Relaxed crystal structures

CsInTe2 (I4/mcm), relaxed in r2SCAN+rVV10:
{"group": "I4/mcm", "cell": {"a": 9.121, "c": 7.503}, "sites": [["Cs", "4a", 0, 0, 0.25], ["In", "4b", 0, 0.5, 0.25], ["Te", "8h", 0.1648, 0.6648, 0]]}

Cs2Te3 (Cmc21), relaxed in r2SCAN+rVV10:
{"group": "Cmc2_1", "cell": {"a": 8.589, "b": 12.152, "c": 8.579}, "sites": [["Cs", "4a", 0, 0.0905, 0.35], ["Cs", "4a", 0, 0.4195, 0.1331], ["Te", "4a", 0, 0.2193, 0.7867], ["Te", "8b", 0.2497, 0.1673, -0.0152]]}

CsInTe2 (C2/c), relaxed in r2SCAN+rVV10:
{"group": "C2/c", "cell": {"a": 8.509, "b": 12.921, "c": 7.053, "beta": 117.3}, "sites": [["Cs", "4e", 0, 0.369, 0.25], ["In", "4e", 0, 0.9939, 0.25], ["Te", "8f", 0.2031, 0.1211, 0.1219]]}

Cs2HgSiTe4 (C2), relaxed in r2SCAN+rVV10:
{"group": "C2", "cell": {"a": 7.952, "b": 12.944, "c": 7.054, "beta": 117.17}, "sites": [["Cs", "2a", 0, 0.368, 0], ["Cs", "2b", 0, 0.6319, 0.5], ["Si", "2a", 0, 0.9917, 0], ["Hg", "2b", 0, -0.0018, 0.5], ["Te", "4c", 0.1896, 0.112, 0.8868], ["Te", "4c", 0.1924, 0.8775, 0.3191]]}

Cs2AgTaTe4 (C2), relaxed in r2SCAN+rVV10:
{"group": "C2", "cell": {"a": 8.216, "b": 13.361, "c": 6.398, "beta": 113.06}, "sites": [["Cs", "2a", 0, 0.368, 0], ["Cs", "2b", 0, 0.6447, 0.5], ["Ta", "2a", 0, 1.0044, 0], ["Ag", "2b", 0, 0.0083, 0.5], ["Te", "4c", 0.2049, 0.1209, 0.8774], ["Te", "4c", 0.2018, 0.8897, 0.3339]]}

Rb2CdSiTe4 (C2), relaxed in r2SCAN+rVV10:
{"group": "C2", "cell": {"a": 8.324, "b": 12.166, "c": 6.922, "beta": 118.71}, "sites": [["Rb", "2a", 0, 0.368, 0], ["Rb", "2b", 0, 0.6267, 0.5], ["Si", "2a", 0, 0.9869, 0], ["Cd", "2b", 0, 0.9996, 0.5], ["Te", "4c", 0.196, 0.112, 0.9049], ["Te", "4c", 0.1965, 0.8713, 0.3378]]}

Rb2HgSiTe4 (C2), relaxed in r2SCAN+rVV10:
{"group": "C2", "cell": {"a": 8.391, "b": 11.954, "c": 7.057, "beta": 120.39}, "sites": [["Rb", "2a", 0, 0.368, 0], ["Rb", "2b", 0, 0.6218, 0.5], ["Si", "2a", 0, 0.9824, 0], ["Hg", "2b", 0, -0.0101, 0.5], ["Te", "4c", 0.192, 0.1098, 0.9052], ["Te", "4c", 0.1969, 0.8637, 0.3388]]}

Cs2CdGeTe4 (C2), relaxed in r2SCAN+rVV10:
{"group": "C2", "cell": {"a": 8.101, "b": 12.921, "c": 6.975, "beta": 116.29}, "sites": [["Cs", "2a", 0, 0.368, 0], ["Cs", "2b", 0, 0.6308, 0.5], ["Ge", "2a", 0, 0.9913, 0], ["Cd", "2b", 0, -0.0005, 0.5], ["Te", "4c", 0.1934, 0.1143, 0.882], ["Te", "4c", 0.1979, 0.8765, 0.3311]]}

Cs2HgSiTe4 (I-42m), relaxed in r2SCAN+rVV10:
{"group": "I-42m", "cell": {"a": 9.032, "c": 7.384}, "sites": [["Cs", "4c", 0, 0.5, 0], ["Hg", "2a", 0, 0, 0], ["Si", "2b", 0, 0, 0.5], ["Te", "8i", 0.1555, 0.1555, 0.283]]}

Cs2HgSiTe4 (C2/c), relaxed in r2SCAN+rVV10:
{"group": "C2/c", "cell": {"a": 12.184, "b": 12.213, "c": 17.77, "beta": 98.33}, "sites": [["Cs", "8f", 0.0275, 0.179, 0.3977], ["Cs", "8f", 0.2081, 0.4399, 0.1076], ["Si", "8f", 0.0972, 0.1937, 0.6605], ["Hg", "8f", 0.1424, 0.447, 0.8183], ["Te", "4e", 0, 0.3991, 0.25], ["Te", "4e", 0, 0.9276, 0.25], ["Te", "8f", 0.0422, 0.3073, 0.9231], ["Te", "8f", 0.179, 0.0559, 0.5796], ["Te", "8f", 0.2471, 0.2012, 0.2656]]}
